Relaxed point defects in MgZn5O6 (Pmn21)

Each is one defect in a periodic cell, named by the atoms that it adds and removes. Nearby atoms may have rearranged, and its site needn't be the most stable one. Unless it was free, the lattice is the bulk crystal's, which may come from another functional.

Zn in place of one O atom (Mg8O47Zn41, charge +4), loosely relaxed in r2SCAN:
96
Lattice="0 11.0247 0 -9.749 5.5123 0 0 5.5123 11.0222" pbc="T T T"
Mg -0.053 5.163 0.845
Zn -6.434 11.101 0.787
Zn -6.465 5.068 0.93
Mg -9.748 16.042 0.905
O -3.266 3.117 0.984
O -0.022 3.182 0.962
Zn -3.206 5.106 0.978
O -3.191 8.688 0.971
Zn -3.21 10.712 0.966
O -9.676 14.088 1.007
O -6.523 14.074 1.034
O -8.123 11.298 1.645
Zn -1.672 2.364 1.707
O -8.118 5.784 1.737
O -4.879 5.847 1.741
O -1.602 5.875 1.739
Zn -1.564 7.87 1.721
O -1.546 11.393 1.691
Zn -8.525 7.614 1.79
Zn -4.494 7.729 1.841
O -4.864 11.383 1.76
Zn -4.85 13.453 1.801
Zn -8.125 13.331 1.889
Zn -8.092 10.217 3.209
O -8.079 8.244 3.579
Mg -4.811 5.85 3.744
Zn -1.556 5.852 3.744
O -4.835 7.849 3.74
O -1.613 7.871 3.727
Mg -4.902 11.405 3.746
Zn -1.674 11.373 3.69
O -1.59 13.39 3.71
Zn -8.095 16.618 3.691
O -4.848 13.382 3.79
O -8.101 13.516 3.879
O -3.188 5.116 4.476
Zn -3.203 8.64 4.525
Zn -0.092 8.719 4.507
O -3.28 10.632 4.462
O -9.604 10.682 4.525
O -6.582 10.677 4.494
O -0.012 10.725 4.496
Zn -3.197 14.142 4.506
O -6.45 16.213 4.503
Zn -0.037 2.983 4.6
Zn -6.399 8.518 4.593
Zn -6.378 14.228 4.558
Zn -8.082 11.981 5.021
Zn -3.222 5.135 6.484
O -6.488 8.578 6.524
O -3.246 8.639 6.504
O -0.021 8.665 6.506
Zn -3.224 10.648 6.473
Mg -0.017 10.648 6.486
O -3.219 14.147 6.504
Zn -6.469 16.187 6.514
O -9.721 19.603 6.529
Mg -0.055 5.009 6.561
Zn -6.41 10.524 6.613
O -6.478 14.156 6.574
O -8.122 11.466 7.011
O -1.623 11.391 7.227
Zn -4.816 13.36 7.215
O -8.121 16.851 7.222
O -4.843 16.892 7.242
O -1.606 5.866 7.251
Zn -4.824 7.871 7.286
Zn -1.636 7.861 7.254
O -4.851 11.371 7.272
Zn -1.637 13.369 7.286
Zn -8.16 13.522 7.304
Zn -8.105 18.837 7.285
Zn -8.107 11.369 9.223
Zn -1.664 11.359 9.214
Zn -8.146 16.865 9.199
Mg -4.817 16.917 9.198
Zn -1.619 5.852 9.256
O -4.883 7.85 9.283
O -1.634 7.853 9.262
Mg -4.847 11.388 9.253
O -8.117 13.363 9.287
O -4.837 13.371 9.283
O -1.601 13.369 9.281
O -8.087 18.85 9.272
Zn -6.464 14.234 9.601
O -9.71 10.594 9.947
O -0.007 10.616 9.929
Zn -3.254 8.63 9.988
Zn -0.037 8.632 9.957
O -6.492 10.622 9.96
O -3.254 10.627 10.017
Zn -3.199 14.18 9.972
O -6.464 16.113 9.974
O -3.251 16.159 10.007
Zn -9.713 19.587 10.002
Zn -6.494 19.636 10.023

Zn in place of one O atom (Mg8O47Zn41, charge -2), loosely relaxed in r2SCAN:
96
Lattice="0 11.0247 0 -9.749 5.5123 0 0 5.5123 11.0222" pbc="T T T"
Zn -6.569 11.846 0.503
Zn -6.551 5.133 0.938
Zn -3.208 5.141 0.947
Mg -9.717 10.588 0.942
O -6.516 13.949 0.92
O -3.251 3.114 0.985
O -0.006 3.088 1.031
O -3.231 8.592 1.022
O -0.046 8.751 1.023
Zn -3.339 10.59 1.001
Mg -0.048 10.718 0.968
Zn -5.01 7.774 1.415
O -8.173 11.566 1.602
O -4.884 5.765 1.712
O -8.145 5.921 1.739
O -1.577 5.851 1.706
O -1.706 11.382 1.731
Zn -1.638 2.359 1.766
Zn -1.617 7.869 1.768
O -5.074 11.25 1.775
Zn -4.829 13.5 1.831
Zn -6.532 9.684 1.947
Zn -8.244 13.578 1.882
Zn -8.153 7.972 2.015
O -4.922 7.871 3.639
Zn -8.107 11.289 3.64
Zn -1.616 5.82 3.715
Mg -4.884 5.907 3.672
Zn -1.636 11.341 3.74
O -1.644 7.826 3.778
Mg -4.882 11.405 3.776
O -8.135 13.33 3.816
O -4.858 13.36 3.772
O -1.635 13.361 3.778
Zn -8.145 16.75 3.755
O -8.21 7.656 4.064
O -3.278 5.125 4.44
Zn -3.31 8.606 4.438
O -6.455 16.083 4.433
Zn -6.553 8.635 4.466
O -0.045 10.527 4.489
O -9.735 10.626 4.509
O -3.279 10.616 4.478
Zn -6.503 14.087 4.535
Zn -3.236 14.151 4.519
Zn -0.039 3.095 4.586
Zn -0.033 8.52 4.587
O -6.484 10.687 4.566
Zn -3.211 5.154 6.443
Zn -6.493 16.161 6.433
O -6.493 8.638 6.51
O -3.235 8.615 6.471
Zn -3.247 10.628 6.491
Mg -0.014 10.598 6.459
Mg -9.716 10.662 6.5
O -6.49 14.154 6.516
O -3.225 14.165 6.506
Zn -6.505 10.659 6.553
O -9.713 14.142 6.59
O -0.012 14.207 6.595
O -1.605 5.877 7.239
Zn -4.86 7.88 7.219
O -1.606 11.38 7.23
O -8.138 16.878 7.179
O -4.863 16.887 7.189
Zn -8.127 18.884 7.216
Zn -1.624 7.881 7.275
O -8.127 11.423 7.307
O -4.853 11.391 7.268
Zn -4.857 13.424 7.259
Zn -1.627 13.39 7.289
Zn -8.069 13.437 7.385
Mg -4.838 16.834 9.145
O -4.854 7.801 9.247
Zn -1.615 11.346 9.244
Mg -4.854 11.458 9.241
O -4.828 13.429 9.222
Zn -8.141 16.801 9.157
Zn -1.623 5.844 9.253
O -1.594 7.859 9.285
Zn -8.092 11.443 9.309
O -1.582 13.361 9.294
O -8.12 18.844 9.256
O -7.965 13.45 9.4
Zn -6.482 8.666 9.858
Zn -3.242 8.612 9.99
O -6.454 10.615 9.981
O -3.265 10.621 9.973
O -9.723 10.663 10.02
Zn -9.692 14.068 10.041
Zn -3.211 14.125 10.036
O -9.738 16.095 9.988
O -3.258 16.143 10.009
O -6.47 16.183 9.991
Zn -9.714 19.663 10.028
Zn -6.329 14.091 10.417

Zn in place of one O atom (Mg8O47Zn41, charge +3, atomic moments summing to 0.7 μB), relaxed in r2SCAN:
96
Lattice="0 11.0247 0 -9.749 5.5123 0 0 5.5123 11.0222" pbc="T T T"
Mg -9.747 16.116 0.868
O -3.238 3.13 0.995
Zn -6.477 5.126 0.998
Zn -3.247 5.138 0.993
O -9.747 8.649 0.978
O -6.507 8.641 0.997
O -3.251 8.629 0.953
Mg -9.747 10.619 0.98
Zn -3.267 10.639 0.998
Zn -6.497 10.65 0.993
O -9.747 14.143 0.999
O -6.493 14.142 0.954
Zn -1.614 2.362 1.71
O -8.154 5.865 1.666
Zn -8.133 7.874 1.711
Zn -4.878 7.881 1.712
Zn -1.659 7.869 1.701
O -1.59 11.378 1.667
Zn -8.086 13.382 1.702
Zn -4.865 13.394 1.713
O -4.864 5.871 1.759
O -1.594 5.863 1.771
O -8.15 11.376 1.77
O -4.88 11.383 1.759
Mg -4.854 5.918 3.734
Zn -1.684 5.946 3.712
O -8.143 7.91 3.739
O -4.87 7.895 3.731
O -1.625 7.924 3.727
Mg -4.892 11.43 3.734
Zn -1.655 11.383 3.675
Zn -8.062 11.456 3.712
O -8.121 13.434 3.727
O -4.877 13.408 3.731
O -1.606 13.423 3.739
Zn -8.089 16.894 3.674
Zn -9.746 14.289 4.293
O -3.21 5.156 4.504
Zn -6.491 8.653 4.457
Zn -3.269 8.686 4.463
O -6.536 10.666 4.503
O -3.266 10.677 4.477
Zn -6.477 14.198 4.464
Zn -3.257 14.168 4.456
O -9.747 16.224 4.49
O -6.48 16.188 4.477
Zn 0 2.847 4.64
Zn -9.746 11.91 5.852
O -9.746 13.947 6.401
Zn -3.184 5.122 6.51
O -6.521 8.625 6.47
O -3.269 8.628 6.468
Zn -6.562 10.633 6.509
Zn -3.308 10.646 6.478
O -6.477 14.142 6.469
O -3.226 14.139 6.47
Mg -9.747 16.025 6.455
Zn -6.439 16.159 6.478
O -9.748 19.6 6.551
O -1.453 5.852 7.19
Zn -4.893 7.885 7.221
O -1.611 11.259 7.231
O -8.29 11.364 7.192
O -4.929 11.379 7.248
Zn -1.688 13.225 7.163
Zn -4.854 13.397 7.221
O -8.133 16.771 7.232
O -4.817 16.891 7.248
Zn -8.06 18.738 7.164
Zn -1.717 7.965 7.322
Zn -8.027 13.479 7.325
Mg -9.747 10.094 7.77
O -4.877 7.896 9.229
Mg -4.865 11.432 9.233
Zn -1.641 11.374 9.238
O -4.871 13.409 9.228
O -1.615 13.424 9.176
Zn -8.105 16.886 9.239
Mg -4.881 16.944 9.232
O -8.134 18.936 9.177
O -1.631 7.949 9.272
O -8.116 13.46 9.274
Zn -1.702 6.016 9.404
Zn -8.043 11.527 9.404
O -9.748 10.569 9.78
Zn -3.309 8.693 10.026
O -6.478 10.662 9.991
O -3.26 10.683 10.011
O 0.001 10.714 10.029
Zn -9.748 14.224 10.018
Zn -6.438 14.205 10.028
Zn -3.242 14.168 9.968
O -6.486 16.195 10.011
O -3.268 16.175 9.992
Zn -6.504 19.679 9.969
Zn 0.001 13.909 10.1

One O vacancy (Mg16O95Zn80, charge +2), relaxed in r2SCAN:
191
Lattice="-9.749 0 11.0222 9.749 0 11.0222 -9.749 11.0247 0" pbc="T T T"
O -3.28 3.156 1.012
Mg -9.76 10.593 0.974
O -1.59 0.391 1.735
Zn -1.696 2.384 1.747
O -4.883 5.896 1.767
Zn -8.113 7.882 1.774
Zn -1.633 0.358 3.746
Zn -8.12 5.863 3.747
Mg -4.875 5.902 3.741
Zn 1.637 0.294 3.812
O -4.875 2.369 3.802
O -1.603 2.383 3.75
O -8.125 7.885 3.786
O -4.874 7.882 3.792
Zn -6.502 3.139 4.534
Zn -3.235 3.146 4.5
O -6.487 5.136 4.506
O -3.261 5.142 4.497
Zn -9.753 8.617 4.534
Zn -6.501 8.616 4.548
O -9.762 10.644 4.524
O -6.49 10.627 4.538
O -13.007 10.656 4.498
Zn -0.012 3.129 4.557
O -3.223 3.135 6.517
O 0.015 3.151 6.541
Mg -9.753 5.121 6.489
Mg 0.003 5.132 6.501
Zn -6.498 5.165 6.493
Zn -3.242 5.157 6.497
O -12.997 8.649 6.54
O -9.748 8.649 6.544
O -3.251 8.649 6.542
Mg -9.751 10.624 6.509
Zn -12.983 10.658 6.503
O -6.503 3.138 6.588
O -6.501 8.634 6.555
Zn -6.503 10.645 6.555
Zn -8.166 2.333 7.203
Zn -4.835 2.348 7.195
O -4.872 0.366 7.267
O -1.611 0.368 7.26
O 1.607 0.367 7.264
O 4.876 0.373 7.284
Zn -1.604 2.366 7.268
Zn 1.637 2.372 7.282
O -11.358 5.886 7.255
O -8.132 5.869 7.265
O -4.875 5.878 7.279
O -1.615 5.886 7.251
Zn -11.376 7.891 7.282
Zn -8.131 7.886 7.279
Zn -4.867 7.907 7.287
Zn -1.626 7.891 7.281
Mg -4.872 0.393 9.24
Zn -8.162 5.907 9.243
Mg -4.847 5.929 9.234
Zn -8.129 0.343 9.252
Zn -1.626 0.358 9.262
Zn 1.624 0.371 9.272
Mg 4.874 0.405 9.264
O -8.142 2.388 9.28
O -4.858 2.387 9.28
O -1.606 2.378 9.281
O 1.637 2.379 9.284
O 4.868 2.378 9.291
Zn -11.396 5.889 9.255
Zn -1.608 5.886 9.25
Zn 1.638 5.876 9.255
O -14.627 7.895 9.296
O -11.372 7.898 9.293
O -8.119 7.89 9.304
O -4.878 7.884 9.31
O -1.633 7.895 9.292
Zn -6.502 3.252 9.565
Zn 0.021 3.136 10.021
Zn 3.25 3.146 10.039
Zn -9.782 3.159 9.971
Zn -3.213 3.177 9.963
O -6.481 5.124 10.039
O 0.005 5.148 10.021
O 3.264 5.148 10.012
O -13.014 5.157 10.012
O -9.751 5.155 10.022
O -3.259 5.161 9.999
Zn -9.753 8.647 10.041
Zn 0 8.621 10.03
Zn -16.25 8.654 10.035
Zn -13 8.653 10.025
Zn -6.498 8.683 10.021
Zn -3.247 8.668 10.033
O -16.236 10.679 10.014
O -13.017 10.667 10.016
O -9.75 10.656 10.035
O -6.489 10.665 10.025
O -3.264 10.666 10.021
Zn -6.504 5.601 11.912
O 3.247 3.14 12.05
O -9.786 3.186 12.005
O -3.21 3.185 11.989
O 0.03 3.161 12.039
Mg 0.016 5.139 11.998
Zn -13.011 5.176 12.015
Mg -9.77 5.165 11.991
Zn -3.218 5.215 11.985
Zn 3.248 5.157 12.013
O -13.01 8.642 12.042
O -6.505 8.614 12.047
O 0.009 8.639 12.046
O -3.231 8.667 12.05
Zn -12.98 10.627 12.008
Zn -16.25 10.661 12.002
Mg -9.76 10.652 12.009
Zn -6.506 10.67 12.026
Zn -3.242 10.689 12.02
O -16.25 8.671 12.052
O -9.769 8.673 12.057
O -8.139 0.353 12.785
O -4.877 0.369 12.804
O -1.633 0.395 12.76
O 1.608 0.366 12.776
O 4.873 0.369 12.795
Zn -1.56 2.389 12.77
Zn 1.639 2.375 12.805
Zn 4.859 2.391 12.803
O -11.372 5.891 12.767
O -8.148 5.896 12.763
O -4.862 5.9 12.773
O -1.601 5.889 12.766
O 1.621 5.887 12.77
Zn -14.634 7.903 12.801
Zn -11.389 7.893 12.799
Zn -1.615 7.894 12.799
Zn -8.16 7.962 12.835
Zn -4.845 7.988 12.835
Zn -8.528 2.22 12.94
Zn -4.479 2.245 12.928
Mg -4.893 0.343 14.813
Zn -1.631 0.355 14.774
Zn 1.624 0.352 14.781
Mg 4.873 0.391 14.773
O -8.116 2.355 14.807
O -4.874 2.35 14.805
O -1.65 2.381 14.773
O 1.623 2.371 14.822
Zn -11.38 5.874 14.772
Zn -8.123 5.885 14.801
Mg -4.871 5.915 14.768
Zn -1.625 5.87 14.772
O -11.375 7.887 14.805
O -8.126 7.888 14.814
O -4.873 7.886 14.815
O -1.629 7.883 14.804
Zn -6.496 3.149 15.55
Zn -0.019 3.123 15.528
O -9.746 5.135 15.534
O -6.483 5.136 15.503
O -3.266 5.142 15.517
O -0.001 5.134 15.536
O -13.008 10.65 15.529
O -9.758 10.65 15.54
O -6.489 10.651 15.524
Zn -3.234 3.15 15.581
Zn -12.996 8.64 15.558
Zn -9.76 8.634 15.561
Zn -6.499 8.649 15.562
Zn -3.24 8.65 15.558
O -6.499 3.135 17.537
O -0.025 3.142 17.548
Zn -6.499 5.156 17.529
Zn -3.248 5.172 17.534
Mg -9.761 10.624 17.519
Zn -12.997 10.662 17.541
Zn -6.504 10.657 17.525
O -3.262 3.147 17.562
O -9.75 8.653 17.566
O -6.501 8.651 17.562
O -1.614 0.37 18.282
O 1.607 0.36 18.279
Zn -4.883 2.391 18.31
Zn -1.646 2.366 18.294
O -8.13 5.886 18.271
O -4.878 5.894 18.292
Zn -8.124 7.889 18.304
Zn -4.876 7.91 18.307
Zn -1.631 0.357 20.284
O -1.643 2.378 20.307
Mg -4.88 5.916 20.272
O -8.118 7.894 20.313
Zn -3.265 3.159 21.041
O -9.748 10.651 21.051

One Zn vacancy (Mg16O96Zn79, charge -2), relaxed in r2SCAN:
191
Lattice="-9.749 0 11.0222 9.749 0 11.0222 -9.749 11.0247 0" pbc="T T T"
O -3.232 3.138 0.997
Mg -9.748 10.621 0.976
O -1.598 0.352 1.728
O -4.877 5.89 1.749
Zn -8.127 7.874 1.747
Zn -1.592 2.403 1.845
Zn -8.128 5.864 3.733
Mg -4.886 5.912 3.728
Zn -1.599 0.437 3.785
Zn 1.6 0.437 3.784
O -1.718 2.349 3.754
O -4.89 2.388 3.784
O -8.13 7.871 3.761
O -4.893 7.888 3.767
Zn -6.511 3.138 4.501
Zn -3.214 3.153 4.522
O -6.498 5.147 4.49
O -3.287 5.17 4.495
Zn -9.749 8.641 4.505
Zn -6.518 8.66 4.504
O -13.005 10.639 4.497
O -9.749 10.619 4.512
O -6.492 10.64 4.497
Mg 0 5.071 6.448
O -6.517 3.136 6.518
Mg -9.749 5.106 6.481
Zn -3.237 5.149 6.49
Zn -6.501 5.151 6.494
O -13 8.636 6.525
O -6.498 8.636 6.525
O -9.749 8.653 6.534
O -3.246 8.654 6.511
Zn -12.995 10.667 6.49
Mg -9.749 10.651 6.482
Zn -6.503 10.667 6.49
O -3.273 3.141 6.55
O 0 3.26 7.017
O -11.355 5.871 7.245
O -8.143 5.871 7.245
Zn -1.618 7.86 7.238
O -4.877 0.371 7.268
O -1.621 0.362 7.253
O 1.622 0.362 7.254
O 4.878 0.372 7.268
Zn -8.13 2.358 7.256
Zn -4.889 2.394 7.274
Zn -1.63 2.388 7.276
Zn 1.63 2.388 7.277
O -4.88 5.884 7.262
O -1.625 5.885 7.252
Zn -11.374 7.879 7.261
Zn -8.124 7.879 7.261
Zn -4.863 7.9 7.259
Mg -4.88 0.393 9.243
Mg 4.88 0.394 9.243
Mg -4.869 5.9 9.237
Zn -1.621 5.852 9.23
Zn 1.621 5.851 9.23
Zn -1.631 0.348 9.255
Zn 1.632 0.347 9.256
Zn -8.124 0.354 9.251
O -8.133 2.371 9.259
O -4.897 2.366 9.289
O 4.897 2.366 9.289
Zn -11.375 5.866 9.256
Zn -8.123 5.866 9.256
O -14.638 7.877 9.276
O -11.384 7.882 9.273
O -8.115 7.883 9.274
O -4.861 7.877 9.276
O -1.628 7.883 9.266
O -1.673 2.329 9.353
O 1.673 2.329 9.354
Zn -0.001 3.12 9.923
Zn -9.749 3.112 10.037
Zn -6.521 3.132 10.031
Zn -3.273 3.128 10.044
Zn 3.273 3.128 10.044
O -13.014 5.144 9.993
O -9.749 5.142 10.028
O -6.484 5.144 9.993
O -3.263 5.138 10.004
O 0 5.14 10.026
O 3.263 5.138 10.004
Zn -13.013 8.646 10.012
Zn -9.75 8.616 10.015
Zn -6.485 8.646 10.012
Zn 0 8.615 10.01
Zn -16.262 8.653 10.017
Zn -3.236 8.655 10.017
O -13.026 10.643 10
O -9.749 10.628 10.013
O -6.472 10.644 10.001
O -16.238 10.655 10
O -3.259 10.656 10.001
O -9.749 3.137 12.013
O -6.517 3.138 12.019
O 0 3.121 12.009
Zn -12.993 5.143 12.011
Mg -9.749 5.106 12.027
Zn -6.504 5.143 12.011
Zn -3.247 5.148 12.006
Mg 0 5.09 11.986
Zn 3.248 5.148 12.006
O -16.256 8.642 12.027
O -13.011 8.646 12.018
O -9.749 8.642 12.021
O -6.487 8.646 12.018
O -3.242 8.642 12.027
O 0 8.632 12.023
Mg -9.749 10.618 11.99
Zn -16.274 10.675 12.021
Zn -13.012 10.665 12.008
Zn -6.485 10.665 12.009
Zn -3.223 10.675 12.022
O -3.266 3.137 12.06
O 3.266 3.137 12.06
O -1.615 0.354 12.747
O 1.616 0.353 12.747
Zn -1.623 2.361 12.749
Zn 1.623 2.36 12.749
O -8.15 0.352 12.75
O -4.884 0.379 12.779
O 4.885 0.379 12.779
Zn -4.908 2.409 12.803
Zn 4.908 2.409 12.803
O -11.37 5.884 12.753
O -8.128 5.884 12.753
O -4.872 5.889 12.771
O -1.605 5.865 12.752
O 1.606 5.865 12.752
Zn -14.63 7.908 12.78
Zn -11.381 7.881 12.764
Zn -8.117 7.881 12.764
Zn -4.867 7.908 12.78
Zn -1.621 7.874 12.769
Zn -8.157 2.403 12.866
O -11.417 7.96 14.744
O -8.081 7.96 14.744
Zn -1.628 0.344 14.756
Zn 1.628 0.344 14.756
Mg -4.903 0.418 14.762
Mg 4.904 0.418 14.762
O -8.033 2.349 14.775
O -4.859 2.388 14.806
O -1.621 2.368 14.772
O 1.62 2.368 14.772
Zn -11.378 5.878 14.783
Zn -8.12 5.878 14.783
Mg -4.863 5.911 14.75
Zn -1.62 5.864 14.755
O -4.855 7.887 14.789
O -1.618 7.871 14.783
Zn -3.239 3.139 15.523
Zn -0.001 3.103 15.521
Zn -6.537 3.153 15.544
O -3.251 5.147 15.512
O 0 5.124 15.529
O -6.462 5.17 15.516
Zn -9.749 8.556 15.524
Zn -13.019 8.678 15.517
Zn -6.479 8.677 15.516
Zn -3.231 8.66 15.526
O -9.749 10.634 15.516
O -13.029 10.687 15.513
O -6.469 10.686 15.513
O -9.749 5.578 15.639
O -3.233 3.136 17.54
O 0 3.132 17.535
Zn -6.512 5.149 17.512
Zn -3.247 5.151 17.516
O -9.749 8.658 17.543
O -6.503 8.654 17.533
Mg -9.749 10.617 17.488
Zn -12.997 10.667 17.514
Zn -6.501 10.666 17.513
O -6.477 3.14 17.572
O -1.606 0.359 18.26
O 1.607 0.359 18.26
Zn -4.861 2.395 18.296
Zn -1.62 2.358 18.279
O -8.124 5.885 18.274
O -4.869 5.884 18.284
Zn -8.131 7.86 18.26
Zn -4.886 7.9 18.281
Zn -1.623 0.354 20.273
O -1.616 2.371 20.282
Mg -4.879 5.899 20.259
O -8.121 7.883 20.288
O -9.748 10.635 21.029
Zn -3.228 3.131 21.053
